Relaxed surfaces of YMg7 (Cmcm)

Miller indices refer to the conventional cell with roughly a = 6.6 Å, b = 22.5 Å, c = 5.2 Å. A slab's termination, or an adsorbate's site, needn't be the most stable one. Unless it was free, the lattice is the bulk crystal's, which may come from another functional.

A (010) slab (14 Mg and 2 Y atoms), relaxed in r2SCAN:
16
Lattice="5.1618 0 0 0 6.7451 0 0 0 24.4318" pbc="T T F"
Mg 3.871 1.748 7.776
Mg 3.871 4.997 7.776
Mg 1.29 0 8.444
Mg 1.29 3.373 8.516
Mg 3.871 3.373 10.442
Y 3.871 0 10.471
Mg 1.29 1.776 11.228
Mg 1.29 4.969 11.228
Mg 3.871 1.776 13.203
Mg 3.871 4.969 13.203
Y 1.29 0 13.961
Mg 1.29 3.373 13.99
Mg 3.871 3.373 15.916
Mg 3.871 0 15.988
Mg 1.29 1.748 16.656
Mg 1.29 4.997 16.656

A (001) slab (42 Mg and 6 Y atoms), relaxed in r2SCAN:
48
Lattice="6.7451 0 0 3.3726 11.0985 0 0 0 28.2044" pbc="T T F"
Mg 1.837 1.075 7.528
Mg 4.908 1.075 7.528
Mg 6.745 9.299 7.531
Y 3.373 9.449 7.599
Mg 6.745 3.859 7.693
Mg 5.056 6.539 7.664
Mg 8.435 6.539 7.664
Mg 3.373 3.826 7.762
Y 6.745 1.599 10.127
Mg 3.373 1.854 10.231
Mg 3.373 7.288 10.209
Mg 6.745 7.374 10.247
Mg 5.202 10.085 10.173
Mg 8.288 10.085 10.173
Mg 1.628 4.582 10.288
Mg 5.118 4.582 10.288
Mg 1.794 1.018 12.8
Mg 4.951 1.018 12.8
Mg 3.373 3.74 12.835
Mg 6.745 3.771 12.813
Mg 5.005 6.53 12.826
Mg 8.485 6.53 12.826
Mg 6.745 9.262 12.81
Y 3.373 9.472 12.767
Y 6.745 1.627 15.437
Mg 3.373 1.836 15.395
Mg 1.632 4.568 15.379
Mg 5.113 4.568 15.379
Mg 3.373 7.328 15.391
Mg 6.745 7.359 15.37
Mg 5.167 10.08 15.404
Mg 8.324 10.08 15.404
Mg 5 6.517 17.917
Mg 8.49 6.517 17.917
Mg 1.83 1.013 18.031
Mg 4.915 1.013 18.031
Mg 3.373 3.725 17.957
Mg 6.745 3.811 17.996
Mg 6.745 9.245 17.973
Y 3.373 9.499 18.078
Mg 6.745 7.272 20.443
Mg 1.683 4.559 20.541
Mg 5.062 4.559 20.541
Mg 3.373 7.239 20.511
Y 6.745 1.65 20.606
Mg 3.373 1.8 20.673
Mg 5.209 10.023 20.676
Mg 8.281 10.023 20.676

A (110) slab (28 Mg and 4 Y atoms), relaxed in r2SCAN with the first 12 atoms held:
32
Lattice="5.1618 0 0 0 11.5996 0 0 0 28.1045" pbc="T T F"
Mg 1.29 6.524 11.824
Mg 3.871 4.737 12.367
Mg 1.29 9.665 12.569
Mg 3.871 7.818 13.256
Mg 1.29 1.146 13.458
Mg 3.871 10.959 14.001
Mg 1.29 4.358 14.104
Mg 3.871 2.428 14.69
Mg 1.29 7.558 15.034
Y 3.871 5.473 15.668
Mg 1.29 10.68 15.911
Mg 3.871 8.764 16.368
Mg 1.29 2.201 7.54
Mg 3.871 0.275 8.182
Mg 1.29 5.498 8.761
Y 3.871 3.345 9.113
Mg 1.29 8.721 9.518
Mg 3.871 6.759 9.94
Y 1.29 0.429 10.117
Mg 3.871 9.948 10.789
Mg 1.29 3.439 11.155
Mg 3.871 1.531 11.733
Y 1.29 2.39 16.707
Mg 3.871 0.323 17.074
Mg 1.29 5.397 17.701
Mg 1.29 8.409 18.171
Mg 3.871 3.629 18.298
Mg 3.871 6.78 18.721
Mg 1.29 11.449 18.947
Mg 3.871 9.766 19.403
Mg 1.29 2.875 19.87
Mg 3.871 1.175 20.013

A (130) slab (42 Mg and 6 Y atoms), relaxed in r2SCAN:
48
Lattice="5.1618 0 0 0 15.0181 0 0 0 30.3898" pbc="T T F"
Mg 1.29 1.91 7.933
Mg 1.29 13.411 8.235
Mg 3.871 3.502 8.648
Y 3.871 0.187 8.951
Mg 1.29 10.116 9.097
Mg 3.871 11.967 9.355
Mg 1.29 7.067 9.743
Mg 3.871 8.945 10.342
Mg 1.29 3.928 10.521
Mg 1.29 0.696 10.895
Mg 3.871 5.76 10.908
Y 1.29 12.484 11.219
Mg 3.871 2.336 11.503
Mg 3.871 14.241 12.102
Mg 1.29 9.27 12.216
Mg 3.871 11.002 12.732
Mg 1.29 6.137 12.781
Mg 1.29 2.685 13.363
Mg 3.871 7.803 13.359
Y 3.871 4.482 13.94
Mg 1.29 14.564 13.936
Mg 3.871 1.295 14.537
Mg 1.29 11.383 14.529
Mg 3.871 13.189 15.112
Mg 1.29 8.146 15.278
Mg 1.29 5.022 15.853
Mg 3.871 9.952 15.861
Y 1.29 1.835 16.45
Mg 3.871 6.771 16.454
Mg 3.871 3.632 17.027
Mg 1.29 13.532 17.031
Mg 3.871 0.18 17.609
Mg 1.29 10.333 17.658
Mg 3.871 12.065 18.173
Mg 1.29 7.094 18.288
Mg 1.29 3.981 18.887
Y 3.871 8.851 19.171
Mg 1.29 0.557 19.482
Mg 3.871 5.621 19.495
Mg 3.871 2.389 19.869
Mg 1.29 12.39 20.047
Mg 3.871 14.268 20.647
Mg 1.29 9.369 21.035
Mg 3.871 11.219 21.292
Y 1.29 6.13 21.439
Mg 1.29 2.815 21.742
Mg 3.871 7.924 22.155
Mg 3.871 4.407 22.457

A (120) slab (56 Mg and 8 Y atoms), relaxed in r2SCAN:
64
Lattice="5.1618 0 0 0 25.9749 0 0 0 25.2236" pbc="T T F"
Mg 1.29 7.075 7.677
Y 1.29 16.858 7.769
Mg 1.29 3.71 7.906
Mg 1.29 10.489 7.97
Mg 1.29 20.19 8.024
Mg 1.29 0.656 8.125
Mg 1.29 13.597 8.175
Mg 1.29 23.481 8.383
Mg 3.871 5.441 8.502
Mg 3.871 18.525 8.728
Y 3.871 8.643 8.799
Mg 3.871 21.795 8.77
Mg 3.871 11.985 8.877
Mg 3.871 15.197 8.856
Mg 3.871 25.137 8.944
Mg 3.871 2.367 8.955
Y 1.29 5.613 10.442
Mg 1.29 15.231 10.732
Mg 1.29 18.44 10.67
Mg 1.29 8.808 10.795
Mg 1.29 11.928 10.837
Mg 1.29 21.671 10.753
Mg 1.29 2.308 10.878
Mg 1.29 25.146 10.913
Mg 3.871 16.901 11.519
Mg 3.871 20.064 11.518
Mg 3.871 0.691 11.719
Mg 3.871 3.913 11.673
Mg 3.871 7.157 11.659
Mg 3.871 10.369 11.707
Mg 3.871 13.597 11.704
Y 3.871 23.315 11.67
Mg 1.29 3.918 13.519
Mg 1.29 7.147 13.516
Mg 1.29 16.825 13.505
Mg 1.29 10.359 13.565
Mg 1.29 13.603 13.551
Y 1.29 20.176 13.553
Mg 1.29 0.614 13.704
Mg 1.29 23.426 13.706
Mg 3.871 15.208 14.345
Mg 3.871 18.344 14.311
Mg 3.871 5.587 14.387
Mg 3.871 8.707 14.428
Mg 3.871 2.285 14.491
Mg 3.871 21.82 14.471
Mg 3.871 25.05 14.554
Y 3.871 11.903 14.782
Mg 1.29 5.531 16.347
Mg 1.29 15.148 16.269
Mg 1.29 18.353 16.279
Mg 1.29 2.318 16.368
Y 1.29 8.873 16.425
Mg 1.29 21.696 16.454
Mg 1.29 24.965 16.496
Mg 1.29 12.075 16.721
Mg 3.871 20.01 16.841
Mg 3.871 3.918 17.048
Mg 3.871 16.86 17.098
Mg 3.871 23.3 17.2
Mg 3.871 7.027 17.253
Mg 3.871 13.805 17.318
Y 3.871 0.658 17.454
Mg 3.871 10.441 17.547
